Relaxed structures: P42/nmc Zn3P2(100) on Pm-3m BaSnO3(110)

1 cell of Zn3P2(100) on 4 of BaSnO3(110), with [010] along [001]; the film is strained by +3.1% and +3.1% in the plane and −1.9% along its normal. The learned potential PET-MAD placed the film on the substrate, for up to three pairs of terminations. DFT then relaxed up to 6 Å on each side of the interface, with the rest of the substrate held and the rest of the film rigid, and the same atoms of each slab alone.

The interface (28 Ba, 84 O, 48 P, 28 Sn and 72 Zn atoms), relaxed in r2SCAN+rVV10:
260
Lattice="8.2465 0 0 0 11.6624 0 0 0 56" pbc="T T F"
O 2.063 4.471 6.687
O 6.186 4.471 6.687
O 2.063 10.302 6.687
O 6.186 10.302 6.687
Ba 0.001 5.684 7.695
Ba 4.124 5.684 7.695
Ba 0.001 11.515 7.695
Ba 4.124 11.515 7.695
O 0.001 2.621 7.839
O 4.124 2.621 7.839
O 0.001 8.452 7.839
O 4.124 8.452 7.839
Sn 2.063 2.974 7.936
Sn 6.186 2.974 7.936
Sn 2.063 8.805 7.936
Sn 6.186 8.805 7.936
O 2.062 1.304 9.134
O 6.185 1.304 9.134
O 2.062 7.136 9.134
O 6.185 7.136 9.134
O 2.058 4.23 9.507
O 6.181 4.23 9.507
O 2.058 10.061 9.507
O 6.181 10.061 9.507
O -0.001 0.017 10.766
O 4.123 0.017 10.766
Ba 4.121 2.889 10.817
Ba 8.244 2.889 10.817
O -0.001 5.848 10.766
Sn 2.061 5.826 10.77
O 4.123 5.848 10.766
Sn 6.184 5.826 10.77
Ba 4.121 8.72 10.817
Ba 8.244 8.72 10.817
Sn 2.061 11.657 10.77
Sn 6.184 11.657 10.77
O 2.062 1.458 12.239
O 6.185 1.458 12.239
O 2.062 4.373 12.239
O 6.185 4.373 12.239
O 2.062 7.289 12.239
O 6.185 7.289 12.239
O 2.062 10.205 12.239
O 6.185 10.205 12.239
Ba 0 0 13.697
Ba 4.123 0 13.697
O 0 2.916 13.697
Sn 2.062 2.916 13.697
O 4.123 2.916 13.697
Sn 6.185 2.916 13.697
Ba 0 5.831 13.697
Ba 4.123 5.831 13.697
O 0 8.747 13.697
Sn 2.062 8.747 13.697
O 4.123 8.747 13.697
Sn 6.185 8.747 13.697
O 2.062 1.458 15.155
O 6.185 1.458 15.155
O 2.062 4.373 15.155
O 6.185 4.373 15.155
O 2.062 7.289 15.155
O 6.185 7.289 15.155
O 2.062 10.205 15.155
O 6.185 10.205 15.155
O 0 0 16.612
Sn 2.062 0 16.612
O 4.123 0 16.612
Sn 6.185 0 16.612
Ba 0 2.916 16.612
Ba 4.123 2.916 16.612
O 0 5.831 16.612
Sn 2.062 5.831 16.612
O 4.123 5.831 16.612
Sn 6.185 5.831 16.612
Ba 0 8.747 16.612
Ba 4.123 8.747 16.612
O 2.062 1.458 18.07
O 6.185 1.458 18.07
O 2.062 4.373 18.07
O 6.185 4.373 18.07
O 2.062 7.289 18.07
O 6.185 7.289 18.07
O 2.062 10.205 18.07
O 6.185 10.205 18.07
Ba 0 0 19.528
Ba 4.123 0 19.528
O 0 2.916 19.528
Sn 2.062 2.916 19.528
O 4.123 2.916 19.528
Sn 6.185 2.916 19.528
Ba 0 5.831 19.528
Ba 4.123 5.831 19.528
O 0 8.747 19.528
Sn 2.062 8.747 19.528
O 4.123 8.747 19.528
Sn 6.185 8.747 19.528
O 2.062 1.458 20.986
O 6.185 1.458 20.986
O 2.062 4.373 20.986
O 6.185 4.373 20.986
O 2.062 7.289 20.986
O 6.185 7.289 20.986
O 2.062 10.205 20.986
O 6.185 10.205 20.986
Ba 0.007 2.906 22.393
Ba 4.118 2.899 22.432
Sn 2.08 5.825 22.444
O 4.124 5.815 22.405
Ba 4.107 8.742 22.425
Ba 0 8.761 22.406
O 4.118 11.638 22.36
Sn 6.16 11.655 22.446
O -0.001 0.032 22.52
Sn 6.163 5.824 22.451
O 8.241 5.862 22.479
Sn 2.081 11.656 22.465
O 2.111 4.287 23.797
O 2.12 10.113 23.823
O 6.089 10.132 23.808
O 6.128 4.354 23.916
O 2.267 1.394 24
O 6 1.393 23.958
O 2.187 7.212 24.01
O 6.045 7.235 23.976
O 0.011 2.654 25.025
O 8.22 8.656 25.121
Ba 0.026 5.855 25.227
Sn 6.195 8.777 25.344
Sn 2.01 2.941 25.372
Sn 6.241 2.871 25.365
Ba 4.092 5.788 25.405
Sn 1.996 8.787 25.414
Ba 4.113 11.591 25.44
Ba 8.237 11.611 25.368
O 4.16 3.051 25.676
O 4.101 8.748 25.664
O 1.916 4.611 26.492
O 1.979 10.439 26.567
O 6.263 10.355 26.564
O 6.886 4.228 26.725
P 1.913 1.704 27.731
P 6.154 7.448 27.689
P 1.923 7.493 27.735
P 6.087 1.511 27.776
Zn 4.067 2.712 27.755
Zn 4.068 8.629 27.777
Zn 8.045 2.796 27.891
Zn 6.771 5.319 28.236
Zn 1.894 5.236 28.317
Zn 8.091 8.494 28.333
Zn 6.174 10.887 28.439
Zn 1.958 11.12 28.406
P 4.017 4.525 29.507
P 4.023 10.364 29.54
P 8.225 10.436 29.643
Zn 5.189 6.563 29.744
Zn 1.903 2.953 29.842
Zn 6.04 2.968 29.84
P 8.232 4.469 29.783
Zn 2.112 8.802 29.793
Zn 4.002 0.451 31.335
Zn 8.14 0.491 31.423
Zn 3.374 5.555 31.619
P 1.921 7.397 31.61
P 6.084 7.462 31.624
Zn 4.371 9.117 31.624
Zn 7.793 9.095 31.596
P 6.055 1.534 31.658
P 1.966 1.567 31.672
Zn 0.031 5.934 31.657
Zn 1.906 3.25 33.313
Zn 6.037 3.189 33.305
P 3.999 4.509 33.59
P 8.07 4.516 33.591
Zn 6.022 6.159 33.592
Zn 1.92 8.701 33.552
P 3.942 10.353 33.555
P 8.127 10.352 33.558
Zn 1.91 0.016 33.836
Zn 6.035 11.608 33.834
P 6.035 1.622 35.532
P 1.911 1.689 35.536
Zn 3.99 2.814 35.538
Zn 8.079 2.818 35.539
Zn 0.162 5.884 35.532
Zn 3.652 5.871 35.533
P 6.036 7.431 35.534
P 1.916 7.499 35.532
Zn 4.312 9.062 35.532
Zn 7.76 9.064 35.535
Zn 1.907 0.014 37.232
Zn 6.034 11.614 37.234
P 3.999 4.511 37.477
P 8.069 4.521 37.478
Zn 6.02 6.166 37.479
Zn 1.919 8.703 37.512
P 3.942 10.351 37.509
P 8.123 10.35 37.513
Zn 6.037 3.195 37.764
Zn 1.905 3.259 37.759
Zn 3.952 0.389 39.452
Zn 8.111 0.385 39.454
P 6.032 1.515 39.453
P 1.908 1.581 39.454
Zn 0.181 5.809 39.458
Zn 3.626 5.795 39.457
P 1.911 7.434 39.453
P 6.031 7.368 39.459
Zn 4.295 8.993 39.455
Zn 7.772 8.992 39.458
Zn 6.037 3.189 41.149
Zn 1.906 3.25 41.157
P 3.999 4.509 41.434
P 8.07 4.516 41.435
Zn 6.022 6.159 41.435
Zn 1.92 8.701 41.396
P 3.942 10.353 41.399
P 8.127 10.352 41.402
Zn 1.91 0.016 41.68
Zn 6.035 11.608 41.678
P 6.035 1.622 43.376
P 1.911 1.689 43.38
Zn 3.99 2.814 43.382
Zn 8.079 2.818 43.383
Zn 0.162 5.884 43.376
Zn 3.652 5.871 43.377
P 6.036 7.431 43.378
P 1.916 7.499 43.376
Zn 4.312 9.062 43.376
Zn 7.76 9.064 43.378
Zn 1.913 11.64 44.993
Zn 6.044 11.573 45.079
P 4.063 4.553 45.293
P 8.01 4.555 45.29
P 3.904 10.336 45.322
P 8.17 10.331 45.325
Zn 6.025 6.34 45.443
Zn 1.936 8.594 45.418
Zn 6.036 3.15 45.524
Zn 1.91 3.476 45.55
Zn 3.867 0.449 47.12
Zn 8.216 0.447 47.117
P 6.041 1.378 47.258
P 1.919 1.854 47.315
Zn 4.253 9.021 47.266
Zn 7.834 9.007 47.262
Zn 0.167 5.647 47.388
Zn 3.656 5.646 47.39
P 1.912 7.288 47.372
P 6.035 7.526 47.471
Zn 6.04 3.213 48.676
Zn 1.916 0.145 48.932
Zn 1.92 8.959 48.943
Zn 6.042 11.11 48.937
Zn 1.913 3.771 48.966
Zn 6.035 5.925 49.172
P 0.028 10.455 49.211
P 3.808 10.459 49.213
P 4.159 4.448 49.326
P 7.919 4.45 49.327

The strained slab of P42/nmc Zn3P2(100) alone (48 P and 72 Zn atoms), relaxed in r2SCAN+rVV10:
120
Lattice="8.2465 0 0 0 11.6624 0 0 0 35.84" pbc="T T F"
P 5.931 7.089 7.027
P 1.789 7.587 6.951
P 5.929 1.605 7.138
P 1.816 1.601 7.163
Zn 3.874 2.499 7.528
Zn 7.996 2.462 7.535
Zn 3.659 6.278 7.617
Zn 7.8 8.406 7.644
Zn 0.691 5.854 7.873
Zn 4.905 8.829 7.997
Zn 1.73 11.409 8.52
Zn 6.009 11.525 8.646
P 3.888 4.49 9.117
Zn 2.058 8.539 9.11
P 7.98 10.241 9.122
Zn 5.906 3.003 9.249
Zn 6.089 6.005 9.177
P 3.835 10.376 9.235
Zn 1.873 2.922 9.304
P 8.041 4.356 9.268
Zn 3.538 5.695 11.141
P 6.002 7.317 11.126
P 1.878 7.408 11.127
Zn 3.955 0.406 11.181
Zn 8.068 0.414 11.192
P 1.891 1.526 11.21
P 6.007 1.542 11.152
Zn 0.223 5.721 11.181
Zn 4.278 8.942 11.2
Zn 7.733 8.956 11.156
Zn 6 3.152 12.842
Zn 1.869 3.213 12.85
P 3.962 4.472 13.127
P 8.033 4.479 13.128
Zn 5.985 6.122 13.129
Zn 1.883 8.664 13.089
P 3.905 10.315 13.093
P 8.089 10.315 13.096
Zn 1.873 11.641 13.373
Zn 5.998 11.571 13.371
P 5.998 1.584 15.069
P 1.874 1.651 15.073
Zn 3.953 2.777 15.075
Zn 8.042 2.78 15.076
Zn 0.125 5.847 15.07
Zn 3.615 5.834 15.07
P 5.999 7.394 15.071
P 1.879 7.462 15.069
Zn 4.276 9.025 15.069
Zn 7.723 9.027 15.072
Zn 1.87 11.639 16.769
Zn 5.997 11.577 16.771
P 3.962 4.474 17.014
P 8.032 4.484 17.015
Zn 5.983 6.129 17.016
Zn 1.882 8.666 17.049
P 3.905 10.314 17.046
P 8.086 10.313 17.05
Zn 1.868 3.222 17.296
Zn 6 3.158 17.301
Zn 8.073 0.348 18.991
Zn 3.915 0.351 18.989
P 1.871 1.544 18.991
P 5.995 1.478 18.99
Zn 0.144 5.771 18.995
Zn 3.588 5.758 18.994
P 5.994 7.33 18.996
P 1.874 7.396 18.991
Zn 4.258 8.956 18.992
Zn 7.735 8.955 18.995
Zn 1.869 3.213 20.694
Zn 6 3.152 20.686
Zn 1.883 8.664 20.933
P 3.905 10.315 20.936
P 8.089 10.315 20.939
P 3.962 4.472 20.971
P 8.033 4.479 20.972
Zn 5.985 6.122 20.973
Zn 1.873 11.641 21.217
Zn 5.998 11.571 21.215
P 5.998 1.584 22.913
P 1.874 1.651 22.917
Zn 3.953 2.777 22.919
Zn 8.042 2.78 22.92
Zn 0.125 5.847 22.914
Zn 3.615 5.834 22.914
P 5.999 7.394 22.915
P 1.879 7.462 22.913
Zn 4.276 9.025 22.913
Zn 7.723 9.027 22.916
Zn 1.876 11.603 24.53
Zn 6.007 11.536 24.616
P 4.026 4.516 24.83
P 7.973 4.518 24.827
P 3.867 10.298 24.86
P 8.133 10.294 24.862
Zn 5.987 6.303 24.98
Zn 1.899 8.556 24.956
Zn 5.999 3.113 25.061
Zn 1.873 3.439 25.087
Zn 3.83 0.412 26.657
Zn 8.178 0.41 26.655
P 6.004 1.341 26.795
Zn 4.216 8.984 26.803
Zn 7.797 8.97 26.8
P 1.882 1.817 26.852
Zn 0.13 5.609 26.925
Zn 3.619 5.609 26.927
P 1.875 7.251 26.909
P 5.998 7.488 27.009
Zn 6.003 3.176 28.213
Zn 1.879 0.108 28.469
Zn 1.876 3.733 28.504
Zn 1.883 8.922 28.481
Zn 6.005 11.073 28.474
Zn 5.997 5.887 28.709
P 8.237 10.418 28.748
P 3.771 10.422 28.75
P 4.122 4.411 28.863
P 7.882 4.413 28.864

The interface (28 Ba, 84 O, 48 P, 28 Sn and 72 Zn atoms), relaxed in r2SCAN+rVV10:
260
Lattice="8.2465 0 0 0 11.6624 0 0 0 56" pbc="T T F"
O 2.063 4.471 6.541
O 6.186 4.471 6.541
O 2.063 10.302 6.541
O 6.186 10.302 6.541
Ba 0.001 5.684 7.55
Ba 4.124 5.684 7.55
Ba 0.001 11.515 7.55
Ba 4.124 11.515 7.55
O 0.001 2.621 7.693
O 4.124 2.621 7.693
O 0.001 8.452 7.693
O 4.124 8.452 7.693
Sn 2.063 2.974 7.79
Sn 6.186 2.974 7.79
Sn 2.063 8.805 7.79
Sn 6.186 8.805 7.79
O 2.062 1.304 8.989
O 6.185 1.304 8.989
O 2.062 7.136 8.989
O 6.185 7.136 8.989
O 2.058 4.23 9.361
O 6.181 4.23 9.361
O 2.058 10.061 9.361
O 6.181 10.061 9.361
O -0.001 0.017 10.62
O 4.123 0.017 10.62
O -0.001 5.848 10.62
Sn 2.061 5.826 10.624
O 4.123 5.848 10.62
Sn 6.184 5.826 10.624
Sn 2.061 11.657 10.624
Sn 6.184 11.657 10.624
Ba 4.121 2.889 10.671
Ba 8.244 2.889 10.671
Ba 4.121 8.72 10.671
Ba 8.244 8.72 10.671
O 2.062 1.458 12.093
O 6.185 1.458 12.093
O 2.062 4.373 12.093
O 6.185 4.373 12.093
O 2.062 7.289 12.093
O 6.185 7.289 12.093
O 2.062 10.205 12.093
O 6.185 10.205 12.093
Ba 0 0 13.551
Ba 4.123 0 13.551
O 0 2.916 13.551
Sn 2.062 2.916 13.551
O 4.123 2.916 13.551
Sn 6.185 2.916 13.551
Ba 0 5.831 13.551
Ba 4.123 5.831 13.551
O 0 8.747 13.551
Sn 2.062 8.747 13.551
O 4.123 8.747 13.551
Sn 6.185 8.747 13.551
O 2.062 1.458 15.009
O 6.185 1.458 15.009
O 2.062 4.373 15.009
O 6.185 4.373 15.009
O 2.062 7.289 15.009
O 6.185 7.289 15.009
O 2.062 10.205 15.009
O 6.185 10.205 15.009
O 0 0 16.467
Sn 2.062 0 16.467
O 4.123 0 16.467
Sn 6.185 0 16.467
Ba 0 2.916 16.467
Ba 4.123 2.916 16.467
O 0 5.831 16.467
Sn 2.062 5.831 16.467
O 4.123 5.831 16.467
Sn 6.185 5.831 16.467
Ba 0 8.747 16.467
Ba 4.123 8.747 16.467
O 2.062 1.458 17.924
O 6.185 1.458 17.924
O 2.062 4.373 17.924
O 6.185 4.373 17.924
O 2.062 7.289 17.924
O 6.185 7.289 17.924
O 2.062 10.205 17.924
O 6.185 10.205 17.924
Ba 0 0 19.382
Ba 4.123 0 19.382
O 0 2.916 19.382
Sn 2.062 2.916 19.382
O 4.123 2.916 19.382
Sn 6.185 2.916 19.382
Ba 0 5.831 19.382
Ba 4.123 5.831 19.382
O 0 8.747 19.382
Sn 2.062 8.747 19.382
O 4.123 8.747 19.382
Sn 6.185 8.747 19.382
O 2.062 1.458 20.84
O 6.185 1.458 20.84
O 2.062 4.373 20.84
O 6.185 4.373 20.84
O 2.062 7.289 20.84
O 6.185 7.289 20.84
O 2.062 10.205 20.84
O 6.185 10.205 20.84
O 0.001 0.016 22.284
Sn 6.192 0.002 22.296
O 4.123 0.058 22.336
Ba 4.124 2.908 22.275
Ba 8.245 2.901 22.275
Sn 2.052 5.829 22.296
O 4.123 5.806 22.327
Sn 6.193 5.827 22.293
O 8.245 5.851 22.283
Ba 0.006 8.743 22.303
Ba 4.112 8.746 22.299
Sn 2.057 11.654 22.305
O 2.054 10.119 23.647
O 6.178 10.14 23.64
O 1.973 4.306 23.685
O 6.268 4.307 23.685
O 6.275 1.428 23.846
O 2.053 7.205 23.848
O 6.191 7.203 23.845
O 1.979 1.417 23.854
O 4.119 2.857 25.038
Ba 4.122 5.811 25.13
O 4.125 8.666 25.09
O 8.234 8.665 25.127
Sn 2.098 2.959 25.233
Sn 6.146 2.971 25.249
Ba 0.001 5.806 25.171
Sn 6.172 8.785 25.203
Ba 0.008 11.613 25.183
Ba 4.157 11.636 25.179
Sn 2.061 8.769 25.26
O 0.009 2.878 25.541
O 2.075 10.476 26.303
O 6.2 10.47 26.329
O 2.131 4.564 26.45
O 6.13 4.627 26.439
Zn 0.023 2.681 27.64
P 2.039 7.453 27.613
P 2.13 1.641 27.691
P 6.146 1.701 27.65
P 6.188 7.564 27.693
Zn 6.695 9.944 28.034
Zn 2.401 10.942 28.06
Zn 4.111 2.592 28.332
Zn 4.102 6.643 28.332
Zn 6.205 4.29 28.351
Zn 2.092 4.651 28.368
Zn 8.214 6.678 28.443
P 0.025 4.564 29.535
P 0.122 10.49 29.51
P 4.139 10.496 29.55
P 4.167 4.645 29.603
Zn 2.094 8.809 29.55
Zn 6.141 0.449 29.678
Zn 1.209 0.874 29.836
Zn 5.376 8.572 29.78
Zn 0.061 6.191 31.364
Zn 4.06 6.215 31.447
Zn 3.732 0.004 31.527
Zn 8.03 9.356 31.52
P 6.149 1.767 31.593
Zn 8.132 3.107 31.613
P 6.266 7.525 31.615
P 2.054 7.554 31.569
P 2.073 1.861 31.686
Zn 4.159 3.086 31.694
Zn 1.654 0.442 33.522
Zn 6.453 0.44 33.52
P 4.052 4.729 33.523
P 8.176 4.662 33.52
Zn 1.973 5.858 33.526
Zn 6.131 5.854 33.525
Zn 2.303 8.924 33.52
Zn 5.793 8.912 33.52
P 4.056 10.54 33.519
P 8.177 10.472 33.521
Zn 8.175 2.992 35.221
Zn 4.048 3.054 35.219
Zn 4.059 0.081 35.5
P 2.017 1.728 35.5
P 6.083 1.73 35.496
P 1.964 7.562 35.465
P 6.14 7.552 35.464
Zn 8.161 9.207 35.466
Zn 4.046 6.3 35.746
Zn 8.178 6.236 35.751
Zn 1.666 0.37 37.445
Zn 6.436 0.371 37.442
Zn 2.005 3.426 37.441
Zn 6.093 3.429 37.44
P 4.049 4.622 37.441
P 8.173 4.556 37.44
Zn 2.322 8.849 37.445
Zn 5.766 8.836 37.444
P 8.172 10.408 37.446
P 4.052 10.474 37.441
Zn 8.178 6.23 39.136
Zn 4.047 6.29 39.144
Zn 4.061 0.079 39.383
P 2.021 1.73 39.39
P 6.082 1.731 39.387
P 6.14 7.549 39.421
P 1.964 7.557 39.422
Zn 8.163 9.2 39.423
Zn 8.176 2.986 39.665
Zn 4.051 3.057 39.667
Zn 1.654 0.442 41.366
Zn 6.453 0.44 41.364
P 4.052 4.729 41.367
P 8.176 4.662 41.363
Zn 1.973 5.858 41.37
Zn 6.131 5.854 41.369
Zn 2.303 8.924 41.364
Zn 5.793 8.912 41.364
P 4.056 10.54 41.363
P 8.177 10.472 41.365
Zn 8.175 2.992 43.065
Zn 4.048 3.054 43.063
Zn 4.059 0.081 43.343
P 2.017 1.728 43.344
P 6.083 1.73 43.34
P 1.964 7.562 43.309
P 6.14 7.552 43.308
Zn 8.161 9.207 43.31
Zn 8.178 6.236 43.595
Zn 4.046 6.3 43.59
Zn 1.991 3.476 45.224
Zn 6.115 3.482 45.221
P 4.053 4.595 45.229
Zn 1.663 0.349 45.257
Zn 6.452 0.359 45.255
P 8.178 4.594 45.262
Zn 2.37 8.806 45.28
Zn 5.707 8.79 45.28
P 8.173 10.388 45.314
P 4.047 10.487 45.301
Zn 4.055 6.027 47.106
P 2.021 1.741 47.228
P 6.078 1.748 47.224
Zn 8.178 6.049 47.152
P 1.989 7.473 47.232
P 6.125 7.476 47.235
Zn 8.182 9.061 47.248
Zn 4.074 0.008 47.299
Zn 8.179 2.916 47.735
Zn 4.045 2.889 47.857
Zn 1.407 0.012 48.587
Zn 6.724 0.034 48.584
Zn 2.597 9.144 48.644
Zn 5.536 9.155 48.651
Zn 1.981 5.562 48.91
Zn 6.124 5.565 48.907
P 4.053 4.701 49.258
P 8.175 4.653 49.257
P 8.172 10.154 49.402
P 4.054 10.693 49.465

The strained slab of P42/nmc Zn3P2(100) alone (48 P and 72 Zn atoms), relaxed in r2SCAN+rVV10:
120
Lattice="8.2465 0 0 0 11.6624 0 0 0 35.84" pbc="T T F"
P 2.06 1.658 6.903
Zn 4.041 7.961 6.913
P 1.857 7.49 7.022
P 6.241 7.578 6.954
P 5.885 1.815 7.16
Zn 3.96 0.318 7.393
Zn 8.193 8.79 7.361
Zn 8.18 2.474 7.461
Zn 3.731 3.045 7.614
Zn 1.876 5.576 8.328
Zn 6.168 5.759 8.352
P 8.2 10.529 8.904
Zn 1.593 0.624 9.039
P 8.107 4.479 9.007
Zn 2.274 8.786 9.026
Zn 5.854 8.836 8.996
P 4.047 10.371 9.023
Zn 6.333 0.325 9.111
P 4.048 4.808 9.123
Zn 5.93 3.156 9.161
Zn 8.145 6.167 10.864
Zn 4.021 6.438 10.911
Zn 8.192 9.378 10.936
Zn 3.95 0.06 10.973
P 1.887 7.562 11.044
P 6.159 7.57 11.02
P 1.997 1.727 11.056
P 6.023 1.712 11.059
Zn 8.21 3.044 11.1
Zn 3.917 3.138 11.146
Zn 1.635 0.425 12.976
Zn 6.434 0.423 12.974
P 8.157 4.645 12.974
P 4.033 4.712 12.977
Zn 1.954 5.841 12.98
Zn 6.112 5.837 12.979
Zn 2.284 8.907 12.974
Zn 5.773 8.895 12.974
P 4.037 10.523 12.973
P 8.158 10.455 12.975
Zn 4.029 3.037 14.673
Zn 8.155 2.975 14.675
P 1.944 7.545 14.919
P 6.121 7.535 14.918
Zn 8.142 9.19 14.921
Zn 4.04 0.064 14.954
P 1.998 1.712 14.954
P 6.064 1.713 14.95
Zn 8.159 6.219 15.205
Zn 4.027 6.283 15.2
Zn 1.647 0.353 16.899
Zn 6.417 0.354 16.896
Zn 1.986 3.409 16.895
Zn 6.074 3.412 16.894
P 8.154 4.539 16.894
P 4.03 4.605 16.895
Zn 2.303 8.832 16.899
Zn 5.747 8.819 16.898
P 8.153 10.391 16.9
P 4.033 10.457 16.895
Zn 8.159 6.213 18.59
Zn 4.028 6.273 18.598
Zn 4.042 0.062 18.837
P 2.002 1.713 18.844
P 6.063 1.714 18.841
P 1.945 7.54 18.877
P 6.121 7.532 18.875
Zn 8.143 9.183 18.877
Zn 4.032 3.04 19.122
Zn 8.157 2.969 19.119
Zn 1.635 0.425 20.82
Zn 6.434 0.423 20.818
P 8.157 4.645 20.818
P 4.033 4.712 20.821
Zn 1.954 5.841 20.824
Zn 6.112 5.837 20.823
Zn 2.284 8.907 20.818
Zn 5.773 8.895 20.818
P 4.037 10.523 20.817
P 8.158 10.455 20.819
Zn 4.029 3.037 22.517
Zn 8.155 2.975 22.519
Zn 4.04 0.064 22.797
P 1.998 1.712 22.798
P 6.064 1.713 22.794
P 1.944 7.545 22.763
P 6.121 7.535 22.762
Zn 8.142 9.19 22.765
Zn 8.159 6.219 23.049
Zn 4.027 6.283 23.044
Zn 1.644 0.332 24.711
Zn 6.433 0.342 24.709
Zn 1.972 3.459 24.678
Zn 6.096 3.465 24.675
P 4.034 4.578 24.683
P 8.158 4.577 24.716
Zn 2.351 8.79 24.734
Zn 5.687 8.773 24.734
P 8.154 10.371 24.768
P 4.028 10.47 24.755
Zn 4.036 6.011 26.56
Zn 8.159 6.032 26.606
P 2.001 1.724 26.682
P 6.059 1.731 26.678
P 1.97 7.456 26.686
P 6.106 7.459 26.689
Zn 8.163 9.044 26.702
Zn 4.055 11.653 26.753
Zn 8.16 2.899 27.189
Zn 4.026 2.872 27.311
Zn 6.705 0.017 28.038
Zn 1.388 11.657 28.041
Zn 2.578 9.127 28.098
Zn 5.517 9.138 28.105
Zn 1.961 5.545 28.364
Zn 6.105 5.548 28.361
P 8.155 4.636 28.711
P 4.034 4.684 28.712
P 8.153 10.137 28.856
P 4.035 10.676 28.919
